Relaxed structures from a DFT study of trimethyl(pyrrolidino)silane adsorbed on Ru(0001), with a quarter layer of O in hcp hollows (2×2)

They can include metastable forms and reference structures, such as a clean host or a free molecule. Learned potentials proposed many of the starting structures, and made any amorphous part.

A slab (C7H17NO4Ru64Si), relaxed in r2SCAN+rVV10 with the first 32 atoms held:
94
Lattice="10.788 0 0 -5.394 9.3427 0 0 0 31" pbc="T T F"
Ru 0 1.557 5
Ru 2.697 1.557 5
Ru 5.394 1.557 5
Ru 8.091 1.557 5
Ru -1.349 3.893 5
Ru 1.349 3.893 5
Ru 4.045 3.893 5
Ru 6.743 3.893 5
Ru -2.697 6.229 5
Ru 0 6.229 5
Ru 2.697 6.229 5
Ru 5.394 6.229 5
Ru -4.045 8.564 5
Ru -1.349 8.564 5
Ru 1.349 8.564 5
Ru 4.045 8.564 5
Ru 1.349 0.779 7.126
Ru 4.045 0.779 7.126
Ru 6.743 0.779 7.126
Ru 9.44 0.779 7.126
Ru 0 3.114 7.126
Ru 2.697 3.114 7.126
Ru 5.394 3.114 7.126
Ru 8.091 3.114 7.126
Ru -1.349 5.45 7.126
Ru 1.349 5.45 7.126
Ru 4.045 5.45 7.126
Ru 6.743 5.45 7.126
Ru -2.697 7.786 7.126
Ru 0 7.786 7.126
Ru 2.697 7.786 7.126
Ru 5.394 7.786 7.126
Ru 0.006 1.555 9.215
Ru 5.402 1.553 9.211
Ru -2.689 6.224 9.214
Ru 2.704 6.225 9.217
Ru 2.702 1.529 9.27
Ru 8.098 1.529 9.273
Ru -1.319 3.904 9.277
Ru 1.324 3.909 9.277
Ru 4.073 3.904 9.273
Ru 6.719 3.908 9.268
Ru 0.006 6.198 9.275
Ru 5.399 6.198 9.271
Ru -4.019 8.573 9.268
Ru -1.374 8.579 9.263
Ru 1.378 8.573 9.273
Ru 4.019 8.579 9.269
Ru 3.967 0.735 11.341
Ru 2.698 3.114 11.28
Ru 8.091 3.116 11.268
Ru -0.012 7.797 11.294
Ru 5.391 7.785 11.264
Ru -2.707 7.872 11.349
Ru 1.425 0.726 11.351
Ru 6.833 0.736 11.358
Ru 9.365 0.737 11.366
Ru -0.002 3.202 11.368
Ru 5.4 3.205 11.355
Ru -1.267 5.398 11.366
Ru 1.275 5.406 11.364
Ru 4.134 5.403 11.364
Ru 6.669 5.407 11.365
Ru 2.704 7.87 11.361
O 0.015 1.552 12.505
O 5.399 1.554 12.483
O -2.689 6.232 12.505
O 2.711 6.22 12.501
H -0.227 8.087 13.197
H 2.792 2.192 13.488
H -3.547 8.611 14.077
H 2.214 8.764 14.129
H 1.228 6.575 14.361
H -1.36 7.378 14.381
C -0.453 7.982 14.366
C 3.108 2.383 14.528
H 4.027 2.974 14.498
H 6.39 1.311 14.808
H 2.325 2.977 15.006
C 0.8 7.371 14.97
N -0.592 9.246 14.97
C 1.707 8.596 15.086
C -3.507 8.958 15.115
H 0.955 0.153 15.306
C 6.128 0.41 15.373
Si 3.332 0.747 15.421
H -3.481 8.077 15.762
H 2.474 8.497 15.853
H 0.547 6.97 15.957
H 6.112 0.669 16.436
C 3.472 1.154 17.244
H 4.245 1.9 17.44
H 2.526 1.568 17.6
H 3.697 0.267 17.839

A slab (C7H17NO4Ru64Si), relaxed in r2SCAN+rVV10 with the first 32 atoms held:
94
Lattice="10.788 0 0 -5.394 9.3427 0 0 0 31" pbc="T T F"
Ru 0 1.557 5
Ru 2.697 1.557 5
Ru 5.394 1.557 5
Ru 8.091 1.557 5
Ru -1.349 3.893 5
Ru 1.349 3.893 5
Ru 4.045 3.893 5
Ru 6.743 3.893 5
Ru -2.697 6.229 5
Ru 0 6.229 5
Ru 2.697 6.229 5
Ru 5.394 6.229 5
Ru -4.045 8.564 5
Ru -1.349 8.564 5
Ru 1.349 8.564 5
Ru 4.045 8.564 5
Ru 1.349 0.779 7.126
Ru 4.045 0.779 7.126
Ru 6.743 0.779 7.126
Ru 9.44 0.779 7.126
Ru 0 3.114 7.126
Ru 2.697 3.114 7.126
Ru 5.394 3.114 7.126
Ru 8.091 3.114 7.126
Ru -1.349 5.45 7.126
Ru 1.349 5.45 7.126
Ru 4.045 5.45 7.126
Ru 6.743 5.45 7.126
Ru -2.697 7.786 7.126
Ru 0 7.786 7.126
Ru 2.697 7.786 7.126
Ru 5.394 7.786 7.126
Ru 0.007 1.552 9.212
Ru 5.4 1.553 9.215
Ru -2.692 6.225 9.214
Ru 2.705 6.225 9.215
Ru 2.703 1.528 9.274
Ru 8.096 1.526 9.27
Ru -1.322 3.905 9.267
Ru 1.327 3.909 9.27
Ru 4.072 3.904 9.279
Ru 6.715 3.908 9.27
Ru 0.006 6.199 9.27
Ru 5.398 6.198 9.278
Ru -4.017 8.575 9.277
Ru -1.374 8.578 9.267
Ru 1.378 8.575 9.271
Ru 4.02 8.578 9.271
Ru 3.979 0.723 11.349
Ru 2.695 3.11 11.304
Ru 8.09 3.114 11.264
Ru -0.015 3.21 11.342
Ru 0.001 7.785 11.263
Ru 5.393 7.787 11.287
Ru 1.433 0.726 11.355
Ru 6.826 0.729 11.364
Ru 9.356 0.74 11.355
Ru 5.404 3.201 11.36
Ru -1.264 5.402 11.359
Ru 1.271 5.419 11.358
Ru 4.131 5.403 11.361
Ru 6.669 5.399 11.361
Ru -2.688 7.872 11.361
Ru 2.692 7.872 11.362
O 0.003 1.568 12.472
O 5.397 1.552 12.5
O -2.688 6.218 12.496
O 2.708 6.223 12.504
H 1.958 3.059 13.209
H 5.588 7.984 13.388
H 3.522 2.281 13.809
C 2.681 2.933 14.054
H -2.64 8.793 14.079
H 3.057 3.921 14.33
H 9.995 0.59 14.406
C 5.442 7.914 14.498
H -0.545 3.087 14.625
H -3.549 6.65 14.628
H 4.6 7.244 14.673
C -3.196 8.774 15.036
C 5.25 9.322 15.037
N 1.217 0.52 15.098
C -4.026 7.492 15.127
Si 1.611 2.168 15.42
C 0.026 3.137 15.556
H 0.243 4.19 15.752
H -2.454 8.845 15.839
H 4.787 9.264 16.035
H 6.587 7.227 16.175
H -0.61 2.77 16.365
H 3.589 1.774 16.88
C 2.638 2.302 16.98
H 2.868 3.346 17.206
H 2.107 1.879 17.835

A slab (C7H17NO4Ru64Si), relaxed in r2SCAN+rVV10 with the first 32 atoms held:
94
Lattice="10.788 0 0 -5.394 9.3427 0 0 0 31" pbc="T T F"
Ru 0 1.557 5
Ru 2.697 1.557 5
Ru 5.394 1.557 5
Ru 8.091 1.557 5
Ru -1.349 3.893 5
Ru 1.349 3.893 5
Ru 4.045 3.893 5
Ru 6.743 3.893 5
Ru -2.697 6.229 5
Ru 0 6.229 5
Ru 2.697 6.229 5
Ru 5.394 6.229 5
Ru -4.045 8.564 5
Ru -1.349 8.564 5
Ru 1.349 8.564 5
Ru 4.045 8.564 5
Ru 1.349 0.779 7.126
Ru 4.045 0.779 7.126
Ru 6.743 0.779 7.126
Ru 9.44 0.779 7.126
Ru 0 3.114 7.126
Ru 2.697 3.114 7.126
Ru 5.394 3.114 7.126
Ru 8.091 3.114 7.126
Ru -1.349 5.45 7.126
Ru 1.349 5.45 7.126
Ru 4.045 5.45 7.126
Ru 6.743 5.45 7.126
Ru -2.697 7.786 7.126
Ru 0 7.786 7.126
Ru 2.697 7.786 7.126
Ru 5.394 7.786 7.126
Ru 0.008 1.554 9.21
Ru 5.402 1.554 9.217
Ru -2.691 6.225 9.214
Ru 2.706 6.224 9.214
Ru 2.706 1.528 9.272
Ru 8.095 1.53 9.274
Ru -1.321 3.905 9.27
Ru 1.323 3.909 9.266
Ru 4.073 3.901 9.281
Ru 6.718 3.905 9.279
Ru 0.006 6.203 9.27
Ru 5.4 6.196 9.274
Ru -4.016 8.573 9.271
Ru -1.374 8.581 9.27
Ru 1.378 8.577 9.271
Ru 4.022 8.578 9.264
Ru 9.37 0.723 11.344
Ru 2.678 3.115 11.293
Ru 8.097 3.114 11.297
Ru 0 3.213 11.338
Ru -1.261 5.414 11.349
Ru 0 7.79 11.264
Ru 5.394 7.785 11.265
Ru 1.436 0.721 11.352
Ru 3.975 0.732 11.364
Ru 6.822 0.724 11.363
Ru 5.393 3.198 11.367
Ru 1.274 5.42 11.358
Ru 4.138 5.403 11.363
Ru 6.668 5.412 11.364
Ru -2.697 7.872 11.367
Ru 2.702 7.878 11.36
O 0.011 1.556 12.473
O 5.404 1.553 12.506
O -2.682 6.22 12.505
O 2.72 6.235 12.492
H 2.118 3.176 13.24
H 8.635 2.493 13.315
H 0.78 5.513 13.918
H -2.304 4.178 13.977
C 8.548 3.116 14.23
C 1.964 3.053 14.393
H 3.877 4.1 14.393
H -0.057 0.495 14.611
H 2.043 1.979 14.555
H 7.616 2.825 14.723
N 0.708 3.589 14.782
C 0.877 5.034 14.909
H 2.773 6.104 15.041
C 3.038 3.919 15.068
Si -0.742 2.779 15.331
C -0.403 0.961 15.533
C 2.298 5.218 15.46
H 0.104 5.465 15.547
H 9.466 0.453 15.84
H 3.425 3.404 15.949
H 0.343 0.788 16.314
H 2.266 5.327 16.545
H -1.552 4.542 16.924
C -1.196 3.512 16.996
H 8.787 2.925 17.445
H -0.346 3.493 17.683

A slab (C7H17NO4Ru64Si), relaxed in r2SCAN+rVV10 with the first 32 atoms held:
94
Lattice="10.788 0 0 -5.394 9.3427 0 0 0 31" pbc="T T F"
Ru 0 1.557 5
Ru 2.697 1.557 5
Ru 5.394 1.557 5
Ru 8.091 1.557 5
Ru -1.349 3.893 5
Ru 1.349 3.893 5
Ru 4.045 3.893 5
Ru 6.743 3.893 5
Ru -2.697 6.229 5
Ru 0 6.229 5
Ru 2.697 6.229 5
Ru 5.394 6.229 5
Ru -4.045 8.564 5
Ru -1.349 8.564 5
Ru 1.349 8.564 5
Ru 4.045 8.564 5
Ru 1.349 0.779 7.126
Ru 4.045 0.779 7.126
Ru 6.743 0.779 7.126
Ru 9.44 0.779 7.126
Ru 0 3.114 7.126
Ru 2.697 3.114 7.126
Ru 5.394 3.114 7.126
Ru 8.091 3.114 7.126
Ru -1.349 5.45 7.126
Ru 1.349 5.45 7.126
Ru 4.045 5.45 7.126
Ru 6.743 5.45 7.126
Ru -2.697 7.786 7.126
Ru 0 7.786 7.126
Ru 2.697 7.786 7.126
Ru 5.394 7.786 7.126
Ru 0.006 1.554 9.214
Ru 5.403 1.552 9.214
Ru -2.689 6.226 9.21
Ru 2.704 6.226 9.217
Ru 2.703 1.532 9.269
Ru 8.097 1.524 9.274
Ru -1.319 3.902 9.271
Ru 1.323 3.909 9.27
Ru 4.074 3.905 9.271
Ru 6.719 3.906 9.264
Ru 0.009 6.2 9.272
Ru 5.397 6.201 9.273
Ru -4.019 8.576 9.27
Ru -1.374 8.58 9.266
Ru 1.376 8.572 9.282
Ru 4.02 8.577 9.279
Ru 1.435 0.743 11.347
Ru 2.696 3.12 11.264
Ru 8.091 3.114 11.265
Ru 6.673 5.393 11.343
Ru -0.019 7.787 11.293
Ru 5.4 7.786 11.299
Ru -2.698 7.885 11.338
Ru 3.97 0.749 11.358
Ru 6.835 0.732 11.363
Ru 9.364 0.741 11.364
Ru -0.001 3.201 11.367
Ru 5.399 3.207 11.36
Ru -1.261 5.393 11.353
Ru 1.278 5.404 11.364
Ru 4.124 5.394 11.361
Ru 2.695 7.87 11.367
O 0.015 1.549 12.506
O 5.418 1.563 12.491
O -2.687 6.227 12.474
O 2.708 6.224 12.506
H 5.906 7.142 13.278
H -0.609 7.871 13.261
H 3.411 0.873 13.861
H -5.069 8.845 13.907
C 5.791 7.788 14.177
C -0.789 7.777 14.407
H 1.102 8.861 14.43
H -2.804 5.2 14.628
H -0.704 6.708 14.602
H 4.853 7.492 14.656
N -2.065 8.306 14.753
C 3.481 0.41 14.863
H 5.355 1.51 15.043
C 0.255 8.671 15.092
Si -3.51 7.491 15.303
C 4.88 0.619 15.454
H 2.682 0.845 15.466
C -3.157 5.68 15.541
H 6.715 5.171 15.853
H 0.637 8.176 15.987
H -2.413 5.527 16.327
H 4.814 0.734 16.537
H -4.369 9.274 16.843
C -4.001 8.252 16.945
H 5.98 7.664 17.391
H -3.165 8.259 17.648

A slab (C7H17NO4Ru64Si), relaxed in rev-vdW-DF2 with the first 32 atoms held:
94
Lattice="10.8452 0 0 -5.4226 9.3922 0 0 0 31.1643" pbc="T T F"
Ru 0 1.565 5.027
Ru 2.711 1.565 5.027
Ru 5.423 1.565 5.027
Ru 8.134 1.565 5.027
Ru -1.356 3.914 5.027
Ru 1.356 3.914 5.027
Ru 4.066 3.914 5.027
Ru 6.779 3.914 5.027
Ru -2.711 6.262 5.027
Ru 0 6.262 5.027
Ru 2.711 6.262 5.027
Ru 5.423 6.262 5.027
Ru -4.066 8.609 5.027
Ru -1.356 8.609 5.027
Ru 1.356 8.609 5.027
Ru 4.066 8.609 5.027
Ru 1.356 0.783 7.164
Ru 4.066 0.783 7.164
Ru 6.779 0.783 7.164
Ru 9.49 0.783 7.164
Ru 0 3.131 7.164
Ru 2.711 3.131 7.164
Ru 5.423 3.131 7.164
Ru 8.134 3.131 7.164
Ru -1.356 5.479 7.164
Ru 1.356 5.479 7.164
Ru 4.066 5.479 7.164
Ru 6.779 5.479 7.164
Ru -2.711 7.827 7.164
Ru 0 7.827 7.164
Ru 2.711 7.827 7.164
Ru 5.423 7.827 7.164
Ru 2.716 1.538 9.318
Ru 8.139 1.539 9.32
Ru 0.005 1.562 9.267
Ru 5.43 1.561 9.263
Ru -1.329 3.924 9.322
Ru 1.332 3.928 9.32
Ru 4.093 3.924 9.318
Ru 6.756 3.927 9.315
Ru 0.005 6.233 9.32
Ru 5.427 6.233 9.318
Ru -2.704 6.257 9.265
Ru 2.718 6.258 9.267
Ru -4.043 8.619 9.316
Ru -1.379 8.624 9.311
Ru 1.382 8.618 9.32
Ru 4.042 8.623 9.316
Ru 2.711 3.131 11.334
Ru 8.133 3.131 11.33
Ru 5.42 7.826 11.326
Ru 1.433 0.733 11.413
Ru 3.99 0.744 11.407
Ru 6.865 0.741 11.419
Ru 9.416 0.742 11.426
Ru -0.002 3.214 11.426
Ru 5.425 3.216 11.419
Ru -1.276 5.426 11.423
Ru 1.285 5.433 11.419
Ru 4.155 5.43 11.423
Ru 6.706 5.437 11.425
Ru -0.012 7.834 11.357
Ru -2.721 7.911 11.409
Ru 2.718 7.91 11.419
O 0.013 1.559 12.572
O 5.429 1.559 12.559
O -2.701 6.262 12.571
O 2.725 6.252 12.563
H -0.206 8.037 13.28
H 2.903 2.169 13.773
H -3.568 8.622 14.119
H 2.259 8.728 14.232
H 1.288 6.517 14.425
H -1.326 7.288 14.474
C -0.422 7.909 14.468
C 3.16 2.259 14.846
H 6.419 1.208 14.918
H 4.081 2.857 14.919
C 0.849 7.303 15.052
N -0.573 9.161 15.093
C 1.743 8.54 15.189
C -3.509 8.834 15.199
H 2.345 2.814 15.339
C 6.176 0.294 15.487
H -4.449 9.336 15.479
Si 3.355 0.557 15.616
H -3.462 7.873 15.734
H 0.603 6.875 16.04
H 2.512 8.438 15.966
H 6.165 0.555 16.559
C 3.478 0.781 17.482
H 4.273 1.485 17.766
H 2.53 1.184 17.869
H -1.752 9.215 17.989

A slab (C7H17NO4Ru64Si), relaxed in vdW-DF2 with the first 32 atoms held:
94
Lattice="11.1785 0 0 -5.5893 9.6809 0 0 0 32.1222" pbc="T T F"
Ru 0 1.613 5.181
Ru 2.795 1.613 5.181
Ru 5.589 1.613 5.181
Ru 8.384 1.613 5.181
Ru -1.398 4.034 5.181
Ru 1.398 4.034 5.181
Ru 4.191 4.034 5.181
Ru 6.987 4.034 5.181
Ru -2.795 6.455 5.181
Ru 0 6.455 5.181
Ru 2.795 6.455 5.181
Ru 5.589 6.455 5.181
Ru -4.191 8.874 5.181
Ru -1.398 8.874 5.181
Ru 1.398 8.874 5.181
Ru 4.191 8.874 5.181
Ru 1.398 0.807 7.384
Ru 4.191 0.807 7.384
Ru 6.987 0.807 7.384
Ru 9.782 0.807 7.384
Ru 0 3.227 7.384
Ru 2.795 3.227 7.384
Ru 5.589 3.227 7.384
Ru 8.384 3.227 7.384
Ru -1.398 5.647 7.384
Ru 1.398 5.647 7.384
Ru 4.191 5.647 7.384
Ru 6.987 5.647 7.384
Ru -2.795 8.068 7.384
Ru 0 8.068 7.384
Ru 2.795 8.068 7.384
Ru 5.589 8.068 7.384
Ru 0.005 1.611 9.542
Ru 5.596 1.611 9.541
Ru -2.788 6.45 9.542
Ru 2.801 6.451 9.543
Ru 2.799 1.581 9.606
Ru 8.389 1.581 9.61
Ru -1.366 4.048 9.612
Ru 4.224 4.048 9.608
Ru 1.368 4.052 9.607
Ru 6.959 4.051 9.604
Ru 0.004 6.423 9.613
Ru 5.594 6.42 9.608
Ru -4.162 8.887 9.605
Ru -1.424 8.891 9.603
Ru 1.427 8.886 9.613
Ru 4.162 8.891 9.604
Ru 2.794 3.229 11.669
Ru 8.383 3.228 11.669
Ru -0.009 8.073 11.702
Ru 5.587 8.068 11.666
Ru 1.49 0.751 11.77
Ru 4.1 0.762 11.763
Ru 7.088 0.758 11.774
Ru 9.695 0.758 11.781
Ru -0.001 3.327 11.782
Ru 5.591 3.33 11.777
Ru -1.303 5.585 11.779
Ru 1.312 5.591 11.774
Ru 4.293 5.59 11.781
Ru 6.901 5.598 11.781
Ru -2.804 8.169 11.765
Ru 2.802 8.169 11.772
O 0.014 1.607 12.914
O 5.597 1.607 12.902
O 2.805 6.448 12.905
O -2.781 6.456 12.911
H -0.174 8.236 13.824
H 3.087 2.111 14.448
H -3.565 8.796 14.64
H 2.397 9.048 14.806
H 1.47 6.823 14.922
H -1.19 7.431 15.043
C -0.334 8.103 14.972
H 6.554 1.165 15.29
C 3.283 2.132 15.525
C 0.986 7.565 15.556
N -0.549 9.365 15.621
H 4.168 2.754 15.687
C -3.496 8.933 15.722
C 1.827 8.857 15.719
C 6.364 0.305 15.941
H 2.432 2.622 16.01
H -4.44 9.378 16.054
Si 3.521 0.384 16.209
H -3.414 7.944 16.181
H 0.775 7.111 16.53
H 2.539 8.792 16.543
H 6.364 0.661 16.976
C 3.621 0.504 18.1
H 4.426 1.167 18.428
H 2.686 0.905 18.503
H -1.801 9.204 18.552
